Relaxed structures from a DFT study of these cases:
- a 2-atom Ag cluster on bare monoclinic HfO2(-111)
- a single Ag adatom on bare monoclinic HfO2(-111)
- a 3-atom Ag cluster on bare monoclinic HfO2(-111)
- a 4-atom Ag cluster on bare monoclinic HfO2(-111)
- a 5-atom Ag cluster on bare monoclinic HfO2(-111)
- a 6-atom Ag cluster on bare monoclinic HfO2(-111)

They can include metastable forms and reference structures, such as a clean host or a free molecule. Learned potentials proposed many of the starting structures, and made any amorphous part.

A slab (Ag4Hf36O72), relaxed in r2SCAN+rVV10 with the first 36 atoms held:
112
Lattice="11.8704 0 0 -4.9449 11.0328 0 0 0 27.3" pbc="T T F"
O 7.924 3.174 2
O 2.319 6.852 2
O -3.286 10.529 2
O 10.59 0.416 2.448
O 4.985 4.093 2.448
O -0.62 7.771 2.448
O 4.385 0.5 2.553
O -1.22 4.177 2.553
O 5.045 7.855 2.553
O 8.164 0.628 2.949
Hf 9.442 2.306 2.904
O 2.559 4.306 2.949
Hf 3.837 5.984 2.904
O -3.046 7.983 2.949
Hf -1.768 9.662 2.904
O 1.771 1.988 3.136
O 8.036 5.665 3.136
O 2.431 9.343 3.136
Hf 3.79 2.556 3.16
Hf -1.815 6.234 3.16
Hf 4.451 9.911 3.16
Hf 6.25 0.095 3.445
Hf 0.579 0.316 3.425
Hf 0.645 3.772 3.445
Hf 6.844 3.994 3.425
Hf 6.91 7.45 3.445
Hf 1.239 7.671 3.425
O 5.826 2.098 3.943
O 0.221 5.776 3.943
O 6.486 9.454 3.943
O -0.571 2.208 4.154
O 5.695 5.886 4.154
O 0.09 9.564 4.154
O 8.513 3.06 4.492
O 2.908 6.738 4.492
O -2.697 10.416 4.492
O 3.733 2.889 5.126
O -1.872 6.557 5.132
O 4.392 10.255 5.134
O 6.637 0.167 5.499
O 1.027 3.861 5.495
O 7.296 7.528 5.499
O 0.226 0.265 5.733
O 6.492 3.943 5.73
O 0.89 7.618 5.731
Hf 5.5 2.022 6.042
Hf -0.123 5.694 6.034
Hf 6.137 9.386 6.03
O 4.225 0.426 6.23
O -1.394 4.105 6.222
O 4.876 7.785 6.202
Hf -0.281 2.246 6.282
Hf 5.973 5.916 6.271
Hf 0.374 9.591 6.274
Hf 8.529 3.502 6.511
Hf 2.932 7.214 6.491
O -1.579 9.024 6.545
Hf -2.673 10.892 6.493
O 9.656 1.67 6.58
O 4.031 5.362 6.565
Hf 2.766 3.757 6.734
Hf -2.835 7.439 6.734
Hf 8.364 0.098 6.765
O 1.77 1.837 7.04
O 8.025 5.498 7.058
O 2.426 9.195 7.06
O 7.231 1.918 7.271
O 1.614 5.6 7.283
O -3.994 9.277 7.274
O 4.506 2.926 7.606
O -1.076 6.585 7.638
O 5.171 10.239 7.644
O -0.229 2.745 8.288
O 6.001 6.381 8.294
O 0.362 9.952 8.298
O 3.222 7.252 8.618
O -2.376 10.907 8.612
O 8.8 3.561 8.665
O 2.442 3.678 8.837
O -3.186 7.348 8.815
O 3.071 11.029 8.856
Hf 7.698 5.413 9.27
Hf 2.006 5.679 9.338
Hf 2.086 9.115 9.319
Hf -3.608 9.343 9.326
Hf 1.408 1.781 9.352
Hf 7.621 1.991 9.479
O 0.238 0.095 9.629
O 5.62 1.421 9.561
Hf 4.461 3.194 9.582
O 6.45 3.785 9.61
Hf -1.13 6.91 9.607
Hf 5.137 10.569 9.611
O 0.899 7.466 9.685
O 0.097 5.157 9.835
O 6.364 8.801 9.846
Hf -0.571 10.824 9.83
Hf -1.175 3.462 9.891
Hf 5.058 7.139 9.87
O 9.644 1.553 10.07
O 3.873 5.303 10.232
O -1.751 8.942 10.23
O 3.268 1.664 10.337
O -2.331 5.386 10.28
O 3.926 9.01 10.33
O 0.361 2.611 10.785
O 6.616 6.265 10.793
O 0.983 9.973 10.796
Ag 6.985 0.556 11.922
Ag 8.115 2.777 12.535
Ag 7.748 5.465 12.473
Ag 9.587 4.505 14

A slab (Ag4Hf36O72), relaxed in PBEsol with the first 36 atoms held:
112
Lattice="11.8704 0 0 -4.9449 11.0328 0 0 0 27.3" pbc="T T F"
O 7.924 3.174 2
O 2.319 6.852 2
O -3.286 10.529 2
O 10.59 0.416 2.448
O 4.985 4.093 2.448
O -0.62 7.771 2.448
O 4.385 0.5 2.553
O -1.22 4.177 2.553
O 5.045 7.855 2.553
O 8.164 0.628 2.949
Hf 9.442 2.306 2.904
O 2.559 4.306 2.949
Hf 3.837 5.984 2.904
O -3.046 7.983 2.949
Hf -1.768 9.662 2.904
O 1.771 1.988 3.136
O 8.036 5.665 3.136
O 2.431 9.343 3.136
Hf 3.79 2.556 3.16
Hf -1.815 6.234 3.16
Hf 4.451 9.911 3.16
Hf 6.25 0.095 3.445
Hf 0.579 0.316 3.425
Hf 0.645 3.772 3.445
Hf 6.844 3.994 3.425
Hf 6.91 7.45 3.445
Hf 1.239 7.671 3.425
O 5.826 2.098 3.943
O 0.221 5.776 3.943
O 6.486 9.454 3.943
O -0.571 2.208 4.154
O 5.695 5.886 4.154
O 0.09 9.564 4.154
O 8.513 3.06 4.492
O 2.908 6.738 4.492
O -2.697 10.416 4.492
O 3.737 2.9 5.121
O -1.861 6.581 5.125
O 4.392 10.265 5.137
O 6.645 0.176 5.501
O 1.028 3.86 5.491
O 7.294 7.544 5.493
O 0.228 0.268 5.731
O 6.489 3.937 5.733
O 0.894 7.623 5.729
Hf 5.496 2.012 6.032
Hf -0.121 5.696 6.023
Hf 6.129 9.385 6.031
O 4.212 0.422 6.166
O -1.403 4.111 6.179
O 4.866 7.781 6.16
Hf -0.289 2.252 6.274
Hf 5.98 5.923 6.266
Hf 0.384 9.604 6.27
Hf 8.524 3.519 6.496
Hf 2.933 7.225 6.499
Hf -2.672 10.894 6.49
O 9.657 1.678 6.595
O 4.051 5.347 6.604
O -1.562 9.034 6.583
Hf 2.767 3.759 6.725
Hf -2.835 7.451 6.723
Hf 8.377 0.088 6.789
O 1.75 1.836 7.048
O 8.03 5.52 7.014
O 2.417 9.198 7.063
O 7.235 1.912 7.281
O 1.622 5.604 7.268
O -3.986 9.282 7.267
O 4.442 2.812 7.605
O -1.085 6.564 7.628
O 5.155 10.204 7.658
O -0.19 2.841 8.266
O 6.057 6.508 8.257
O 0.403 10.11 8.276
O 8.84 3.628 8.63
O 3.259 7.25 8.613
O -2.379 10.944 8.614
O 2.435 3.691 8.827
O -3.17 7.367 8.805
O 8.015 0.014 8.892
O 6.397 3.844 9.216
Hf 7.722 5.454 9.241
Hf 1.44 1.774 9.294
Hf 2.025 5.696 9.312
Hf 2.077 9.16 9.345
Hf -3.595 9.359 9.314
Hf 7.615 2.061 9.409
O 0.233 0.114 9.562
Hf 4.456 3.238 9.56
Hf -1.116 6.941 9.586
O 0.898 7.486 9.589
Hf 5.139 10.575 9.658
O 5.683 1.518 9.835
Hf -1.191 3.533 9.832
O 9.649 1.603 9.893
O 0.135 5.178 9.885
Hf 5.095 7.13 9.858
O 6.394 8.805 9.908
Hf -0.519 10.857 9.861
O 3.886 5.285 10.207
O -1.729 8.968 10.197
O 3.252 1.688 10.31
O -2.294 5.42 10.267
O 3.921 8.973 10.359
O 0.313 2.559 10.8
O 6.585 6.127 10.776
O 0.983 9.966 10.774
Ag 7.266 4.11 11.821
Ag 11.139 1.161 12.165
Ag 8.493 1.907 12.363
Ag 4.399 10.363 12.555

A slab (Ag4Hf36O72), relaxed in rev-vdW-DF2 with the first 36 atoms held:
112
Lattice="11.8704 0 0 -4.9449 11.0328 0 0 0 27.3" pbc="T T F"
O 7.924 3.174 2
O 2.319 6.852 2
O -3.286 10.529 2
O 10.59 0.416 2.448
O 4.985 4.093 2.448
O -0.62 7.771 2.448
O 4.385 0.5 2.553
O -1.22 4.177 2.553
O 5.045 7.855 2.553
O 8.164 0.628 2.949
Hf 9.442 2.306 2.904
O 2.559 4.306 2.949
Hf 3.837 5.984 2.904
O -3.046 7.983 2.949
Hf -1.768 9.662 2.904
O 1.771 1.988 3.136
O 8.036 5.665 3.136
O 2.431 9.343 3.136
Hf 3.79 2.556 3.16
Hf -1.815 6.234 3.16
Hf 4.451 9.911 3.16
Hf 6.25 0.095 3.445
Hf 0.579 0.316 3.425
Hf 0.645 3.772 3.445
Hf 6.844 3.994 3.425
Hf 6.91 7.45 3.445
Hf 1.239 7.671 3.425
O 5.826 2.098 3.943
O 0.221 5.776 3.943
O 6.486 9.454 3.943
O -0.571 2.208 4.154
O 5.695 5.886 4.154
O 0.09 9.564 4.154
O 8.513 3.06 4.492
O 2.908 6.738 4.492
O -2.697 10.416 4.492
O 3.736 2.906 5.135
O -1.864 6.585 5.14
O 4.392 10.272 5.153
O 6.65 0.179 5.516
O 1.034 3.863 5.505
O 7.301 7.546 5.507
O 0.89 7.622 5.75
O 0.224 0.266 5.752
O 6.485 3.935 5.755
Hf -0.121 5.7 6.045
Hf 5.496 2.015 6.054
Hf 6.13 9.389 6.053
O 4.21 0.421 6.181
O -1.406 4.11 6.196
O 4.863 7.781 6.174
Hf -0.288 2.254 6.297
Hf 5.981 5.926 6.291
Hf 0.383 9.606 6.296
Hf 8.522 3.516 6.518
Hf 2.931 7.219 6.519
Hf -2.675 10.889 6.511
O 9.657 1.674 6.625
O 4.051 5.343 6.632
O -1.562 9.029 6.609
Hf 8.375 0.08 6.819
Hf 2.766 3.751 6.753
Hf -2.836 7.443 6.753
O 8.031 5.518 7.045
O 1.75 1.834 7.074
O 2.417 9.196 7.091
O 7.228 1.908 7.321
O 1.613 5.598 7.309
O -3.994 9.277 7.308
O 4.443 2.799 7.65
O -1.083 6.551 7.675
O 5.156 10.192 7.703
O -0.196 2.838 8.306
O 6.053 6.512 8.297
O 0.395 10.104 8.322
O 3.26 7.245 8.645
O -2.372 10.943 8.649
O 8.844 3.628 8.67
O 8.013 0.011 8.941
O 2.435 3.687 8.873
O -3.17 7.364 8.852
Hf 1.438 1.775 9.346
O 6.395 3.845 9.272
Hf 7.716 5.455 9.296
Hf 2.02 5.693 9.366
Hf 2.073 9.159 9.398
Hf -3.599 9.358 9.368
Hf 7.613 2.058 9.463
O 0.227 0.117 9.61
Hf 4.453 3.234 9.619
Hf -1.122 6.936 9.649
O 0.892 7.486 9.644
Hf 5.135 10.572 9.718
O 5.683 1.513 9.897
Hf -1.195 3.526 9.89
O 0.134 5.171 9.948
Hf 5.086 7.129 9.914
Hf -0.526 10.851 9.927
O 9.641 1.6 9.993
O 6.394 8.805 9.977
O 3.88 5.284 10.282
O -2.305 5.412 10.346
O -1.737 8.967 10.276
O 3.243 1.681 10.387
O 3.914 8.965 10.418
O 6.588 6.136 10.837
O 0.988 9.963 10.843
O 0.318 2.559 10.864
Ag 7.251 4.104 11.939
Ag 11.182 1.153 12.306
Ag 8.464 1.861 12.485
Ag 4.452 10.302 12.684

A slab (Ag4Hf36O72), relaxed in PBEsol with the first 36 atoms held:
112
Lattice="11.8704 0 0 -4.9449 11.0328 0 0 0 27.3" pbc="T T F"
O 7.924 3.174 2
O 2.319 6.852 2
O -3.286 10.529 2
O 10.59 0.416 2.448
O 4.985 4.093 2.448
O -0.62 7.771 2.448
O 4.385 0.5 2.553
O -1.22 4.177 2.553
O 5.045 7.855 2.553
O 8.164 0.628 2.949
Hf 9.442 2.306 2.904
O 2.559 4.306 2.949
Hf 3.837 5.984 2.904
O -3.046 7.983 2.949
Hf -1.768 9.662 2.904
O 1.771 1.988 3.136
O 8.036 5.665 3.136
O 2.431 9.343 3.136
Hf 3.79 2.556 3.16
Hf -1.815 6.234 3.16
Hf 4.451 9.911 3.16
Hf 6.25 0.095 3.445
Hf 0.579 0.316 3.425
Hf 0.645 3.772 3.445
Hf 6.844 3.994 3.425
Hf 6.91 7.45 3.445
Hf 1.239 7.671 3.425
O 5.826 2.098 3.943
O 0.221 5.776 3.943
O 6.486 9.454 3.943
O -0.571 2.208 4.154
O 5.695 5.886 4.154
O 0.09 9.564 4.154
O 8.513 3.06 4.492
O 2.908 6.738 4.492
O -2.697 10.416 4.492
O 3.733 2.89 5.124
O -1.873 6.556 5.131
O 4.391 10.253 5.133
O 6.635 0.166 5.497
O 1.025 3.862 5.493
O 7.294 7.529 5.498
O 0.229 0.265 5.729
O 6.494 3.943 5.726
O 0.893 7.618 5.727
Hf 5.5 2.016 6.035
Hf -0.127 5.689 6.026
Hf 6.135 9.382 6.024
O 4.22 0.426 6.218
O -1.398 4.103 6.215
O 4.873 7.783 6.197
Hf -0.279 2.248 6.28
Hf 5.976 5.916 6.268
Hf 0.377 9.592 6.27
Hf 8.523 3.499 6.512
Hf 2.929 7.214 6.49
O -1.576 9.025 6.549
Hf -2.677 10.893 6.491
O 9.659 1.669 6.581
O 4.035 5.362 6.57
Hf 2.768 3.76 6.732
Hf -2.835 7.442 6.735
Hf 8.364 0.104 6.766
O 1.763 1.838 7.04
O 8.019 5.495 7.06
O 2.422 9.194 7.062
O 7.231 1.915 7.265
O 1.617 5.599 7.277
O -3.991 9.275 7.268
O 4.502 2.918 7.598
O -1.078 6.581 7.63
O 5.17 10.235 7.637
O -0.226 2.764 8.283
O 6.007 6.395 8.291
O 0.371 9.981 8.289
O 3.225 7.255 8.616
O -2.375 10.91 8.609
O 8.797 3.558 8.667
O 2.443 3.681 8.83
O -3.187 7.348 8.81
O 8.021 0.001 8.851
Hf 1.408 1.78 9.341
Hf 7.7 5.407 9.266
Hf 2.009 5.68 9.329
Hf 2.092 9.116 9.308
Hf -3.603 9.343 9.318
Hf 7.627 1.991 9.488
O 0.238 0.095 9.612
O 5.622 1.427 9.577
Hf 4.46 3.195 9.57
O 6.449 3.785 9.601
Hf -1.126 6.915 9.594
Hf 5.141 10.568 9.601
O 0.898 7.473 9.652
Hf -0.57 10.828 9.823
Hf -1.169 3.466 9.892
O 0.108 5.167 9.865
Hf 5.061 7.139 9.864
O 6.372 8.805 9.864
O 9.654 1.55 10.064
O 3.874 5.304 10.22
O -1.747 8.94 10.216
O 3.268 1.666 10.32
O -2.321 5.388 10.257
O 3.932 9.008 10.313
O 0.364 2.604 10.778
O 6.612 6.254 10.794
O 0.977 9.957 10.792
Ag 6.977 0.52 11.886
Ag 7.743 5.373 12.399
Ag 8.146 2.71 12.486
Ag 9.63 4.452 13.884

A slab (Ag4Hf36O72), relaxed in rev-vdW-DF2 with the first 36 atoms held:
112
Lattice="11.8704 0 0 -4.9449 11.0328 0 0 0 27.3" pbc="T T F"
O 7.924 3.174 2
O 2.319 6.852 2
O -3.286 10.529 2
O 10.59 0.416 2.448
O 4.985 4.093 2.448
O -0.62 7.771 2.448
O 4.385 0.5 2.553
O -1.22 4.177 2.553
O 5.045 7.855 2.553
O 8.164 0.628 2.949
Hf 9.442 2.306 2.904
O 2.559 4.306 2.949
Hf 3.837 5.984 2.904
O -3.046 7.983 2.949
Hf -1.768 9.662 2.904
O 1.771 1.988 3.136
O 8.036 5.665 3.136
O 2.431 9.343 3.136
Hf 3.79 2.556 3.16
Hf -1.815 6.234 3.16
Hf 4.451 9.911 3.16
Hf 6.25 0.095 3.445
Hf 0.579 0.316 3.425
Hf 0.645 3.772 3.445
Hf 6.844 3.994 3.425
Hf 6.91 7.45 3.445
Hf 1.239 7.671 3.425
O 5.826 2.098 3.943
O 0.221 5.776 3.943
O 6.486 9.454 3.943
O -0.571 2.208 4.154
O 5.695 5.886 4.154
O 0.09 9.564 4.154
O 8.513 3.06 4.492
O 2.908 6.738 4.492
O -2.697 10.416 4.492
O 3.728 2.889 5.139
O -1.878 6.555 5.146
O 4.387 10.254 5.148
O 6.64 0.168 5.511
O 1.03 3.863 5.507
O 7.299 7.528 5.513
O 6.492 3.942 5.745
O 0.89 7.615 5.747
O 0.225 0.263 5.75
Hf -0.125 5.693 6.048
Hf 6.135 9.385 6.045
Hf 5.499 2.019 6.057
O 4.219 0.424 6.243
O -1.4 4.102 6.24
O 4.872 7.782 6.217
Hf -0.279 2.248 6.305
Hf 5.975 5.917 6.293
Hf 0.376 9.592 6.295
Hf 8.522 3.495 6.533
Hf 2.926 7.208 6.512
Hf -2.68 10.887 6.513
O 9.657 1.663 6.604
O 4.032 5.356 6.586
O -1.579 9.019 6.564
Hf 8.362 0.093 6.795
Hf 2.766 3.751 6.763
Hf -2.837 7.433 6.764
O 1.763 1.834 7.07
O 8.02 5.491 7.093
O 2.423 9.19 7.09
O 7.224 1.909 7.302
O 1.61 5.592 7.318
O -3.998 9.27 7.307
O 4.509 2.913 7.644
O -1.072 6.575 7.674
O 5.175 10.23 7.681
O -0.239 2.745 8.33
O 5.996 6.38 8.336
O 0.358 9.955 8.333
O -2.371 10.906 8.645
O 8.798 3.549 8.704
O 3.228 7.248 8.652
O 2.443 3.671 8.878
O -3.187 7.343 8.855
O 3.073 11.025 8.899
Hf 7.696 5.405 9.321
Hf 1.407 1.777 9.402
Hf 2.007 5.673 9.385
Hf 2.088 9.111 9.365
Hf -3.606 9.338 9.371
Hf 7.619 1.982 9.537
O 5.621 1.414 9.627
Hf 4.457 3.186 9.632
O 0.236 0.092 9.674
O 6.448 3.779 9.673
Hf -1.13 6.907 9.653
O 0.897 7.465 9.728
Hf 5.137 10.56 9.66
O 0.103 5.152 9.908
Hf 5.054 7.129 9.929
O 6.367 8.796 9.911
Hf -0.574 10.815 9.886
Hf -1.178 3.458 9.954
O 9.639 1.542 10.146
O 3.865 5.297 10.299
O -2.332 5.378 10.331
O -1.756 8.936 10.295
O 3.264 1.655 10.402
O 3.924 8.999 10.393
O 0.366 2.601 10.849
O 6.619 6.255 10.86
O 0.988 9.966 10.855
Ag 6.98 0.549 12.033
Ag 8.16 2.774 12.603
Ag 7.74 5.486 12.582
Ag 9.747 4.541 13.965

A slab (Ag5Hf36O72, net moment 1 μB), relaxed in r2SCAN+rVV10 with the first 36 atoms held:
113
Lattice="11.8704 0 0 -4.9449 11.0328 0 0 0 27.3" pbc="T T F"
O 7.924 3.174 2
O 2.319 6.852 2
O -3.286 10.529 2
O 10.59 0.416 2.448
O 4.985 4.093 2.448
O -0.62 7.771 2.448
O 4.385 0.5 2.553
O -1.22 4.177 2.553
O 5.045 7.855 2.553
O 8.164 0.628 2.949
Hf 9.442 2.306 2.904
O 2.559 4.306 2.949
Hf 3.837 5.984 2.904
O -3.046 7.983 2.949
Hf -1.768 9.662 2.904
O 1.771 1.988 3.136
O 8.036 5.665 3.136
O 2.431 9.343 3.136
Hf 3.79 2.556 3.16
Hf -1.815 6.234 3.16
Hf 4.451 9.911 3.16
Hf 6.25 0.095 3.445
Hf 0.579 0.316 3.425
Hf 0.645 3.772 3.445
Hf 6.844 3.994 3.425
Hf 6.91 7.45 3.445
Hf 1.239 7.671 3.425
O 5.826 2.098 3.943
O 0.221 5.776 3.943
O 6.486 9.454 3.943
O -0.571 2.208 4.154
O 5.695 5.886 4.154
O 0.09 9.564 4.154
O 8.513 3.06 4.492
O 2.908 6.738 4.492
O -2.697 10.416 4.492
O 3.73 2.905 5.144
O -1.864 6.575 5.123
O 4.401 10.254 5.128
O 6.636 0.184 5.497
O 1.043 3.849 5.508
O 7.294 7.539 5.494
O 0.234 0.27 5.728
O 6.488 3.945 5.735
O 0.885 7.614 5.74
Hf 5.468 2.038 6.044
Hf -0.102 5.694 6.04
Hf 6.144 9.379 6.031
O 4.21 0.426 6.179
O -1.386 4.101 6.189
O 4.867 7.79 6.199
Hf -0.283 2.246 6.273
Hf 5.973 5.931 6.287
Hf 0.375 9.602 6.271
Hf 8.537 3.535 6.483
Hf 2.926 7.193 6.505
Hf -2.668 10.893 6.495
O 9.639 1.679 6.562
O 4.043 5.355 6.582
O -1.56 9.029 6.591
Hf 8.373 0.093 6.725
Hf -2.838 7.436 6.72
Hf 2.775 3.765 6.795
O 8.026 5.518 7.035
O 2.428 9.195 7.028
O 1.76 1.836 7.077
O 7.216 1.929 7.275
O 1.628 5.592 7.297
O -3.991 9.283 7.275
O -1.143 6.517 7.608
O 5.187 10.263 7.631
O 4.502 2.861 7.677
O -0.281 2.685 8.293
O 6.042 6.457 8.284
O 0.435 10.144 8.275
O 8.829 3.574 8.601
O 3.23 7.296 8.646
O -2.367 10.914 8.614
O 8.037 0.014 8.811
O -3.168 7.365 8.82
O 2.397 3.675 8.896
Hf 1.429 1.774 9.326
Hf 7.597 2.002 9.328
Hf 7.685 5.457 9.282
O 0.805 7.501 9.336
Hf 2.113 9.131 9.257
Hf -3.595 9.361 9.327
Hf 2.021 5.718 9.433
O 6.502 3.787 9.61
Hf -1.155 6.899 9.567
Hf 5.145 10.617 9.596
O 0.241 0.126 9.654
Hf 4.469 3.207 9.693
Hf -1.233 3.487 9.839
O 0.058 5.153 9.765
O 6.375 8.851 9.839
O 5.725 1.434 9.896
O 4.054 5.256 9.912
Hf 5.06 7.201 9.894
Hf -0.523 10.798 9.876
O 9.467 1.623 10.219
O -1.727 8.954 10.223
O 3.252 1.605 10.335
O -2.356 5.347 10.31
O 3.959 9.111 10.28
O 0.304 2.619 10.8
O 6.66 6.307 10.78
O 0.983 9.821 10.793
Ag 1.662 7.801 11.896
Ag 1.356 4.163 12.062
Ag 5.869 4.841 12.289
Ag 3.337 5.885 12.395
Ag 3.859 3.23 12.815

A slab (Ag5Hf36O72, net moment 1 μB), relaxed in r2SCAN+rVV10 with the first 36 atoms held:
113
Lattice="11.8704 0 0 -4.9449 11.0328 0 0 0 27.3" pbc="T T F"
O 7.924 3.174 2
O 2.319 6.852 2
O -3.286 10.529 2
O 10.59 0.416 2.448
O 4.985 4.093 2.448
O -0.62 7.771 2.448
O 4.385 0.5 2.553
O -1.22 4.177 2.553
O 5.045 7.855 2.553
O 8.164 0.628 2.949
Hf 9.442 2.306 2.904
O 2.559 4.306 2.949
Hf 3.837 5.984 2.904
O -3.046 7.983 2.949
Hf -1.768 9.662 2.904
O 1.771 1.988 3.136
O 8.036 5.665 3.136
O 2.431 9.343 3.136
Hf 3.79 2.556 3.16
Hf -1.815 6.234 3.16
Hf 4.451 9.911 3.16
Hf 6.25 0.095 3.445
Hf 0.579 0.316 3.425
Hf 0.645 3.772 3.445
Hf 6.844 3.994 3.425
Hf 6.91 7.45 3.445
Hf 1.239 7.671 3.425
O 5.826 2.098 3.943
O 0.221 5.776 3.943
O 6.486 9.454 3.943
O -0.571 2.208 4.154
O 5.695 5.886 4.154
O 0.09 9.564 4.154
O 8.513 3.06 4.492
O 2.908 6.738 4.492
O -2.697 10.416 4.492
O 3.738 2.89 5.13
O -1.871 6.583 5.133
O 4.397 10.257 5.133
O 6.639 0.181 5.5
O 1.033 3.854 5.496
O 7.3 7.534 5.502
O 0.227 0.264 5.737
O 6.495 3.941 5.731
O 0.885 7.624 5.735
Hf 5.487 2.019 6.032
Hf -0.125 5.707 6.028
Hf 6.146 9.384 6.053
O 4.209 0.43 6.202
O -1.393 4.107 6.178
O 4.874 7.78 6.191
Hf -0.288 2.243 6.275
Hf 5.975 5.923 6.267
Hf 0.378 9.61 6.286
Hf 8.542 3.534 6.486
Hf 2.93 7.219 6.495
Hf -2.677 10.871 6.507
O 9.647 1.679 6.591
O 4.033 5.351 6.56
O -1.561 9.03 6.581
Hf 2.77 3.765 6.729
Hf 8.384 0.067 6.758
Hf -2.844 7.453 6.756
O 1.766 1.832 7.049
O 8.027 5.519 7.045
O 2.418 9.198 7.055
O 7.223 1.921 7.281
O 1.607 5.601 7.273
O -3.985 9.278 7.293
O 4.52 2.895 7.634
O -1.102 6.549 7.642
O 5.142 10.213 7.642
O -0.24 2.772 8.277
O 5.995 6.37 8.283
O 0.417 10.123 8.291
O 8.838 3.596 8.608
O 3.237 7.22 8.599
O -2.382 10.933 8.652
O 2.429 3.69 8.814
O 8.054 0.015 8.87
O -3.194 7.363 8.85
Hf 1.446 1.766 9.274
Hf 7.6 2.023 9.328
Hf 7.697 5.447 9.281
Hf 2.004 5.681 9.326
Hf 2.048 9.15 9.35
O 0.16 0.14 9.439
Hf -3.594 9.373 9.421
Hf 4.471 3.252 9.601
O 6.492 3.807 9.609
Hf -1.126 6.892 9.607
O 0.892 7.46 9.617
Hf 5.112 10.554 9.665
Hf 5.044 7.15 9.85
O 6.331 8.812 9.767
O 5.706 1.502 9.862
Hf -1.196 3.482 9.861
O 0.105 5.14 9.87
Hf -0.531 10.859 9.904
O -1.581 8.9 10.069
O 9.449 1.687 10.249
O 3.867 5.285 10.23
O 3.28 1.739 10.29
O -2.35 5.355 10.339
O 3.902 8.979 10.307
O 0.343 2.57 10.775
O 6.589 6.242 10.773
O 1.002 9.98 10.789
Ag 0.429 0.765 12.126
Ag 7.936 7.316 12.199
Ag -2.719 9.719 12.281
Ag 9.659 0.24 12.605
Ag 6.549 9.431 13.054

A slab (Ag5Hf36O72, net moment 1 μB), relaxed in r2SCAN+rVV10 with the first 36 atoms held:
113
Lattice="11.8704 0 0 -4.9449 11.0328 0 0 0 27.3" pbc="T T F"
O 7.924 3.174 2
O 2.319 6.852 2
O -3.286 10.529 2
O 10.59 0.416 2.448
O 4.985 4.093 2.448
O -0.62 7.771 2.448
O 4.385 0.5 2.553
O -1.22 4.177 2.553
O 5.045 7.855 2.553
O 8.164 0.628 2.949
Hf 9.442 2.306 2.904
O 2.559 4.306 2.949
Hf 3.837 5.984 2.904
O -3.046 7.983 2.949
Hf -1.768 9.662 2.904
O 1.771 1.988 3.136
O 8.036 5.665 3.136
O 2.431 9.343 3.136
Hf 3.79 2.556 3.16
Hf -1.815 6.234 3.16
Hf 4.451 9.911 3.16
Hf 6.25 0.095 3.445
Hf 0.579 0.316 3.425
Hf 0.645 3.772 3.445
Hf 6.844 3.994 3.425
Hf 6.91 7.45 3.445
Hf 1.239 7.671 3.425
O 5.826 2.098 3.943
O 0.221 5.776 3.943
O 6.486 9.454 3.943
O -0.571 2.208 4.154
O 5.695 5.886 4.154
O 0.09 9.564 4.154
O 8.513 3.06 4.492
O 2.908 6.738 4.492
O -2.697 10.416 4.492
O 3.735 2.896 5.131
O -1.869 6.565 5.132
O 4.399 10.259 5.13
O 6.635 0.181 5.502
O 1.031 3.858 5.499
O 7.298 7.529 5.498
O 0.229 0.264 5.736
O 6.497 3.942 5.735
O 0.889 7.618 5.735
Hf 5.485 2.031 6.05
Hf -0.12 5.699 6.033
Hf 6.147 9.38 6.026
O 4.22 0.426 6.208
O -1.394 4.109 6.199
O 4.876 7.787 6.181
Hf -0.283 2.247 6.273
Hf 5.977 5.915 6.273
Hf 0.369 9.598 6.279
Hf 8.537 3.525 6.509
Hf 2.936 7.218 6.483
Hf -2.668 10.891 6.498
O 9.65 1.673 6.589
O 4.036 5.36 6.585
O -1.577 9.021 6.562
Hf 8.367 0.09 6.746
Hf -2.838 7.429 6.74
Hf 2.779 3.749 6.755
O 2.421 9.202 7.039
O 1.757 1.837 7.053
O 8.025 5.505 7.063
O 7.228 1.924 7.286
O 1.619 5.598 7.277
O -3.989 9.273 7.274
O 4.498 2.889 7.638
O -1.089 6.564 7.646
O 5.166 10.222 7.633
O -0.232 2.773 8.27
O 6.028 6.437 8.272
O 0.383 10.021 8.297
O 3.212 7.276 8.601
O -2.37 10.909 8.613
O 8.818 3.571 8.657
O 8.026 0.004 8.842
O -3.178 7.357 8.832
O 2.445 3.692 8.862
Hf 1.39 1.791 9.335
Hf 7.679 5.448 9.33
Hf 1.991 5.702 9.32
Hf 2.087 9.128 9.301
Hf -3.591 9.356 9.326
Hf 7.602 2.002 9.386
O 6.459 3.794 9.533
O 0.234 0.105 9.606
Hf -1.143 6.917 9.616
O 0.883 7.477 9.638
Hf 5.147 10.561 9.591
O 5.652 1.445 9.702
Hf 4.452 3.213 9.663
O 0.091 5.17 9.845
Hf 5.058 7.183 9.834
Hf -1.175 3.506 9.867
O 6.378 8.819 9.853
Hf -0.558 10.821 9.883
O 9.623 1.552 10.084
O 3.854 5.362 10.209
O -1.736 8.951 10.235
O 3.229 1.646 10.315
O -2.34 5.386 10.315
O 3.936 9.031 10.308
O 0.33 2.613 10.774
O 6.535 6.234 10.792
O 1.015 9.938 10.776
Ag 5.306 4.72 12.194
Ag 8.724 1.709 12.259
Ag 6.319 0.394 12.434
Ag 4.221 2.267 12.606
Ag 6.694 2.843 13.426
